Relaxed structures from a DFT study of an O vacancy holding one H in amorphous In2O3

They can include metastable forms and reference structures, such as a clean host or a free molecule. Learned potentials proposed many of the starting structures, and made any amorphous part.

A periodic cell (HIn72O107, charge +1), relaxed in HSE06:
180
Lattice="13.4364 0 0 0 13.4364 0 0 0 13.4364" pbc="T T T"
O 12.589 12.11 0.138
O 1.965 3.8 0.24
O 11.071 4.053 0.207
O 12.342 1.715 0.359
In 7.335 9.647 0.358
O 8.496 2.273 0.455
O 6.393 7.667 0.483
In 2.218 9.01 0.463
In 6.852 3.603 0.596
O 11.057 6.995 0.707
O 0.266 9.581 0.662
O 1.746 7.034 0.834
In 13.291 3.793 1.031
O 8.018 5.384 1.062
O 9.359 13.121 1.139
O 5.464 10.584 1.212
In 13.122 7.105 1.446
O 10.672 10.526 1.448
In 2.875 13.258 1.5
In 10.262 5.301 1.634
O 6.754 0.397 1.699
In 3.719 3.88 1.666
In 10.091 8.557 1.825
O 4.479 5.848 1.964
In 12.696 10.758 2.094
In 12.641 0.766 2.202
O 5.733 3.269 2.232
O 8.001 10.453 2.179
In 8.647 1.325 2.297
In 6.499 6.491 2.266
O 3.361 1.803 2.353
O 2.985 8.891 2.432
O 1.16 0.097 2.528
O 12.547 5.332 2.516
In 6.443 11.973 2.466
O 12.022 8.563 2.739
O 0.019 2.669 2.791
O 2.04 4.616 2.884
O 8.651 7.551 2.929
In 2.795 6.553 3.006
In 4.769 9.626 3.023
In 9.695 11.815 2.965
O 11.817 12.505 3.05
O 4.414 12.781 2.986
O 10.667 1.654 3.189
In 5.379 1.451 3.269
O 9.664 4.6 3.384
O 0.931 7.554 3.465
In 1.752 1.811 3.737
O 5.877 8.033 3.686
H 10.677 0.89 3.79
O 0.499 10.937 3.8
O 7.645 2.062 3.94
In 0.271 4.54 4.13
In 7.763 9.2 4.086
O 6.873 5.587 4.174
In 1.731 9.372 4.153
O 9.687 10.074 4.207
O 6.212 10.783 4.166
In 12.473 7.628 4.56
In 10.338 3.221 4.741
In 8.907 6.189 4.695
O 3.596 10.215 4.791
O 6.081 0.163 5.029
O 4.811 2.688 4.955
In 8.211 0.163 5.064
O 0.414 0.865 5.075
In 6.794 3.675 5.1
O 3.488 6.207 5.052
In 4.632 12.05 5.109
In 13.198 12.386 5.143
O 1.7 3.278 5.322
O 10.831 6.635 5.338
In 5.58 6.755 5.496
O 12.199 3.704 5.556
O 0.063 6.073 5.606
O 7.937 7.886 5.729
O 11.201 12.291 5.73
O 9.709 1.566 5.948
O 8.795 4.282 5.855
O 12.625 9.27 5.875
In 10.837 10.279 5.86
In 3.518 4.207 6.079
O 1.872 8.708 6.163
O 3.58 13.355 6.377
In 0.062 2.307 6.52
O 5.561 4.878 6.489
In 5.175 1.275 6.666
In 3.85 9.418 6.82
In 1.523 6.757 6.907
O 8.415 12.635 6.884
O 6.905 2.462 7.008
In 11.675 5.663 7.039
O 5.133 11.115 7.044
O 5.009 7.812 7.194
O 0.209 11.909 7.197
In 10.452 0.002 7.299
In 0.607 9.902 7.447
In 8.952 2.908 7.501
O 9.881 9.997 7.595
O 12.227 1.161 7.734
O 4.115 2.761 7.749
In 8.798 8.269 7.668
O 2.613 5.281 7.823
In 6.967 11.635 7.976
O 10.68 4.098 8.2
O 10.453 6.975 8.179
O 2.628 10.486 8.198
O 0.977 2.836 8.294
In 5.947 3.93 8.339
O 13.318 6.133 8.317
In 3.602 12.344 8.254
O 7.735 6.657 8.354
O 5.498 13.341 8.615
O 1.905 7.991 8.748
O 7.094 9.558 8.716
O 9.687 1.393 8.84
O 12.808 9.46 9.04
In 13.299 13.145 8.957
O 2.025 0.074 9.103
In 2.747 2.069 9.139
O 8.024 4.035 9.071
In 6.113 7.606 9.09
O 11.069 12.342 9.145
In 9.336 5.68 9.305
In 0.813 4.535 9.431
In 10.958 10.274 9.393
In 11.496 2.564 9.524
O 5.124 5.467 9.514
In 3.252 6.413 9.546
O 7.97 12.018 9.787
In 0.12 7.69 9.933
O 4.332 8.175 10.076
O 5.908 2.75 10.218
O 9.452 9.052 10.199
In 2.804 9.591 10.183
In 9.46 13.357 10.284
O 12.761 1.162 10.412
O 12.556 4.093 10.525
In 5.748 0.621 10.574
O 2.643 3.632 10.58
O 3.728 11.453 10.579
O 1.471 6.127 10.673
In 7.775 10.162 10.678
O 3.704 1.084 10.911
In 7.983 3.017 10.871
O 0.44 12.151 10.985
O 10.038 3.011 11.142
O 6.824 7.287 11.116
O 7.809 0.962 11.321
O 12.143 7.26 11.344
In 2.399 12.88 11.346
In 5.016 4.394 11.353
O 9.658 6.079 11.399
O 1.168 9.121 11.361
O 11.3 10.27 11.725
In 10.448 8.235 11.834
In 11.643 5.283 11.933
O 3.912 6.064 12.036
O 6.234 9.833 11.99
O 10.554 0.153 12.059
O 7.046 4.449 12.133
In 5.109 7.83 12.164
In 13.311 10.512 12.178
In 12.979 0.336 12.266
In 2.81 2.44 12.328
O 5.761 12.943 12.365
In 7.927 6.469 12.65
O 3.67 9.267 12.572
In 4.705 11.156 12.606
O 8.44 11.322 12.619
In 1.917 5.693 12.67
O 1.591 0.835 12.765
In 10.413 2.151 12.969
O 4.636 3.258 13.112
In 7.656 13.281 13.146
O 13.318 5.469 13.227
In 10.461 11.734 13.163
O 8.978 8.393 13.295
O 2.922 11.955 13.377

A periodic cell (HIn72O107, charge +1), relaxed in r2SCAN:
180
Lattice="13.4364 0 0 0 13.4364 0 0 0 13.4364" pbc="T T T"
O 2.786 11.715 0.003
O 12.598 12.019 0.106
O 11.13 4.039 0.22
O 8.417 2.157 0.331
O 1.97 3.811 0.269
In 7.362 9.693 0.341
O 12.344 1.67 0.427
In 2.248 9.113 0.428
O 6.412 7.691 0.483
In 6.814 3.6 0.607
O 11.076 7.008 0.66
O 0.221 9.458 0.651
O 1.834 7.084 0.842
In 13.307 3.82 1.06
O 8.044 5.359 1.082
O 5.444 10.536 1.156
O 10.707 10.415 1.265
O 9.359 13.1 1.271
In 13.167 7.198 1.423
In 2.652 13.245 1.425
In 3.727 3.921 1.735
In 10.355 5.3 1.654
O 6.785 0.482 1.804
In 10.071 8.497 1.825
O 4.513 5.879 1.981
In 12.733 10.752 2.048
O 7.973 10.607 2.168
In 8.709 1.425 2.308
O 3.275 1.844 2.318
O 5.78 3.273 2.336
In 6.548 6.559 2.275
In 12.406 0.894 2.446
O 2.958 8.934 2.424
In 6.311 12.025 2.351
O 0.994 0.164 2.549
O 12.528 5.427 2.531
In 9.798 11.642 2.739
O 11.988 8.615 2.757
O 13.409 2.778 2.866
O 2.03 4.675 2.899
O 4.296 12.809 2.894
O 10.602 1.855 3.008
In 2.8 6.62 2.977
O 8.574 7.651 2.975
In 4.751 9.625 3.011
O 11.764 12.406 3.023
In 5.242 1.422 3.221
O 9.678 4.689 3.407
O 0.91 7.591 3.459
In 1.693 1.832 3.746
O 5.884 8.082 3.733
O 0.575 11.001 3.739
O 7.79 2.093 4.028
O 6.859 5.595 4.135
O 6.112 10.879 4.066
In 0.254 4.602 4.152
In 1.726 9.393 4.181
O 9.693 10.13 4.16
In 7.714 9.299 4.271
In 10.366 3.174 4.646
In 12.457 7.685 4.57
In 8.909 6.189 4.706
O 3.599 10.19 4.829
O 4.746 2.718 4.925
O 5.991 0.217 4.979
O 0.248 0.936 5.046
In 6.753 3.712 5.017
O 3.484 6.252 5.07
In 4.592 12.048 5.094
In 13.244 12.379 5.143
O 1.676 3.305 5.346
O 10.792 6.78 5.419
In 5.636 6.78 5.515
O 12.167 3.779 5.624
O 0.051 6.135 5.623
In 7.908 0.766 5.657
O 11.251 12.324 5.734
O 8.793 4.283 5.839
O 7.863 7.739 5.765
O 12.638 9.38 5.846
In 10.806 10.338 5.857
H 7.621 10.286 5.981
O 9.828 1.668 6.052
In 3.502 4.272 6.075
O 1.868 8.735 6.191
O 3.434 13.332 6.284
O 5.611 4.862 6.485
In 4.966 1.318 6.639
In 0.068 2.357 6.568
O 6.954 2.316 6.889
In 1.552 6.784 6.916
In 3.884 9.428 6.863
O 8.547 12.716 6.856
In 11.698 5.676 7.039
O 5.157 11.179 7.089
O 4.983 7.769 7.227
O 0.258 11.969 7.221
In 10.554 0.051 7.301
In 9.063 3.026 7.534
In 0.619 9.944 7.463
In 8.843 8.15 7.641
O 9.809 9.998 7.585
In 7.309 11.171 7.585
O 4.095 2.882 7.733
O 12.275 1.218 7.846
O 2.611 5.287 7.846
O 2.634 10.488 8.238
In 3.582 12.347 8.227
O 1.066 2.789 8.345
In 5.975 3.901 8.332
O 10.728 4.151 8.31
O 13.346 6.12 8.332
O 7.792 6.504 8.329
O 10.525 6.991 8.261
O 5.099 0.299 8.614
O 7.15 9.332 8.676
O 1.939 7.997 8.771
O 9.704 1.412 8.874
O 12.822 9.465 9.046
In 13.326 13.156 9.034
O 8.015 3.983 9.084
In 6.152 7.454 9.075
O 11.075 12.328 9.15
O 2.03 0.072 9.176
In 2.869 2.035 9.201
In 0.864 4.514 9.433
In 9.39 5.654 9.38
In 10.947 10.241 9.379
O 5.153 5.457 9.5
In 11.517 2.538 9.619
In 3.275 6.42 9.565
O 7.89 11.912 9.563
In 0.138 7.675 9.923
O 4.399 8.165 10.06
O 5.877 2.737 10.223
O 9.447 9.012 10.199
In 2.864 9.575 10.218
In 9.361 13.269 10.201
In 5.699 0.579 10.579
O 12.791 1.147 10.55
O 2.767 3.626 10.648
O 12.629 4.061 10.585
In 7.727 10.108 10.597
O 3.792 11.467 10.597
O 1.486 6.107 10.688
In 7.975 2.963 10.892
O 0.448 12.133 11.009
O 3.684 1.064 11.053
O 6.897 7.282 11.107
O 7.751 0.887 11.221
O 10.038 3.055 11.178
In 4.992 4.359 11.35
O 12.179 7.279 11.363
O 1.197 9.087 11.372
In 2.401 12.834 11.359
O 9.699 6.072 11.451
O 11.3 10.258 11.649
In 10.451 8.22 11.853
In 11.697 5.296 11.954
O 3.945 6.066 12.022
O 6.242 9.838 11.971
O 10.407 0.147 12.06
O 7.047 4.439 12.127
In 5.159 7.826 12.145
In 13.308 10.451 12.148
In 13.047 0.31 12.399
In 2.846 2.423 12.431
O 3.687 9.243 12.487
O 5.741 12.978 12.469
In 4.698 11.154 12.612
O 8.419 11.385 12.574
In 1.955 5.723 12.694
In 7.942 6.44 12.674
O 1.692 0.741 12.954
In 10.451 2.141 12.984
In 10.466 11.705 13.049
O 4.682 3.276 13.203
In 7.695 13.37 13.162
O 13.355 5.522 13.268
O 8.966 8.398 13.307

A periodic cell (HIn72O107, charge +1), relaxed in HSE06:
180
Lattice="13.4364 0 0 0 13.4364 0 0 0 13.4364" pbc="T T T"
O 12.538 12.066 0.053
O 11.096 4.022 0.199
O 8.407 2.131 0.342
O 1.971 3.82 0.284
In 7.373 9.653 0.338
O 12.293 1.655 0.413
O 6.415 7.677 0.491
In 2.26 9.042 0.473
In 6.809 3.569 0.599
O 11.087 6.954 0.698
O 0.309 9.607 0.654
O 1.756 7.066 0.839
In 13.294 3.799 1.066
O 8.027 5.343 1.074
O 10.733 10.379 1.249
O 5.461 10.535 1.16
O 9.277 13.047 1.31
In 13.148 7.114 1.468
In 2.7 13.298 1.459
In 10.301 5.256 1.626
In 3.725 3.924 1.735
In 10.1 8.464 1.803
O 6.756 0.495 1.871
O 4.498 5.883 1.983
In 12.743 10.756 2.072
O 7.977 10.538 2.168
In 8.682 1.388 2.317
O 5.758 3.268 2.305
In 6.53 6.541 2.278
In 6.337 12.022 2.324
In 12.387 0.868 2.423
O 3.278 1.849 2.352
O 2.996 8.898 2.447
O 0.991 0.166 2.518
O 12.553 5.361 2.53
O 12.027 8.584 2.739
In 9.797 11.594 2.707
O 13.4 2.741 2.856
O 2.038 4.67 2.919
O 4.31 12.815 2.919
O 10.582 1.818 3.005
In 2.816 6.595 3.032
O 8.623 7.64 2.973
In 4.78 9.627 3.016
O 11.746 12.388 2.976
In 5.262 1.426 3.239
O 9.71 4.682 3.407
O 0.938 7.59 3.491
In 1.678 1.825 3.742
O 5.917 8.087 3.724
O 0.564 10.985 3.794
O 7.802 2.1 4.042
O 6.133 10.893 4.048
O 6.876 5.593 4.132
In 0.257 4.58 4.164
In 7.74 9.29 4.243
In 1.754 9.393 4.189
O 9.695 10.162 4.188
In 10.371 3.154 4.63
In 12.476 7.697 4.587
In 8.934 6.185 4.687
O 3.62 10.195 4.825
O 4.775 2.734 4.931
O 5.994 0.236 5.018
In 6.77 3.718 5.035
O 3.558 6.236 5.048
O 0.337 0.905 5.098
In 4.619 12.057 5.086
In 13.317 12.369 5.222
O 1.685 3.306 5.339
O 10.823 6.747 5.391
In 5.671 6.786 5.522
O 12.18 3.741 5.607
O 0.051 6.125 5.626
In 7.905 0.782 5.677
O 7.889 7.731 5.744
O 8.807 4.284 5.824
O 11.323 12.323 5.76
O 12.631 9.367 5.873
In 10.821 10.357 5.865
O 9.83 1.675 6.05
H 7.62 10.254 5.996
In 3.513 4.292 6.063
O 1.88 8.736 6.198
O 3.451 13.325 6.28
O 5.628 4.872 6.489
In 4.959 1.333 6.638
In 0.09 2.357 6.574
O 8.567 12.716 6.84
O 6.958 2.325 6.897
In 1.497 6.8 6.948
In 3.905 9.448 6.855
In 11.682 5.681 7.038
O 5.165 11.197 7.083
O 5.015 7.807 7.213
In 10.574 0.065 7.282
O 0.291 11.945 7.283
In 9.058 3.044 7.516
In 0.635 9.92 7.491
In 8.811 8.166 7.627
O 9.823 9.979 7.574
In 7.311 11.173 7.573
O 4.085 2.9 7.717
O 2.609 5.326 7.817
O 12.302 1.212 7.856
O 10.48 6.986 8.223
O 2.664 10.487 8.242
In 3.565 12.367 8.213
O 1.066 2.809 8.349
In 5.951 3.93 8.335
O 10.716 4.161 8.3
O 13.319 6.113 8.345
O 7.764 6.549 8.361
O 5.052 0.333 8.623
O 7.144 9.351 8.701
O 9.716 1.427 8.833
O 1.895 8.01 8.769
O 12.798 9.447 9.033
O 8.005 4.003 9.057
In 6.128 7.488 9.101
O 11.042 12.328 9.144
In 13.331 13.168 9.067
O 2.031 0.106 9.188
In 2.877 2.056 9.194
In 0.84 4.515 9.445
In 9.366 5.671 9.357
In 10.942 10.248 9.363
O 5.112 5.482 9.497
In 3.245 6.437 9.547
O 7.878 11.924 9.543
In 11.49 2.541 9.606
In 0.126 7.686 9.945
O 4.356 8.168 10.077
In 9.328 13.299 10.136
O 5.843 2.798 10.21
O 9.439 9.057 10.21
In 2.861 9.604 10.227
In 5.688 0.619 10.571
O 12.609 1.063 10.593
O 2.72 3.629 10.634
O 12.609 4.036 10.579
In 7.724 10.153 10.606
O 3.799 11.467 10.615
O 1.479 6.11 10.684
In 7.954 2.995 10.859
O 0.509 12.165 11.034
O 7.71 0.941 11.121
O 3.7 1.095 11.066
O 6.822 7.214 11.134
O 10.011 3.03 11.162
O 1.187 9.112 11.344
In 5.006 4.416 11.359
O 9.68 6.062 11.426
O 12.152 7.247 11.352
In 2.455 12.864 11.391
O 11.342 10.231 11.638
In 10.44 8.214 11.811
In 11.678 5.272 11.945
O 6.244 9.809 11.971
O 10.078 0.111 12.13
O 7.05 4.422 12.137
O 3.918 6.076 12.057
In 5.129 7.833 12.169
In 13.335 10.491 12.152
In 13.121 0.34 12.426
In 2.853 2.47 12.414
O 5.854 12.956 12.425
O 3.681 9.272 12.544
In 4.746 11.172 12.612
O 8.433 11.285 12.575
In 1.928 5.708 12.69
In 7.932 6.43 12.671
O 1.687 0.82 12.934
In 10.421 2.129 12.959
In 10.471 11.65 13.013
In 7.822 13.355 13.051
O 4.671 3.311 13.185
O 13.336 5.465 13.249
O 8.985 8.35 13.292
O 2.913 11.9 13.4
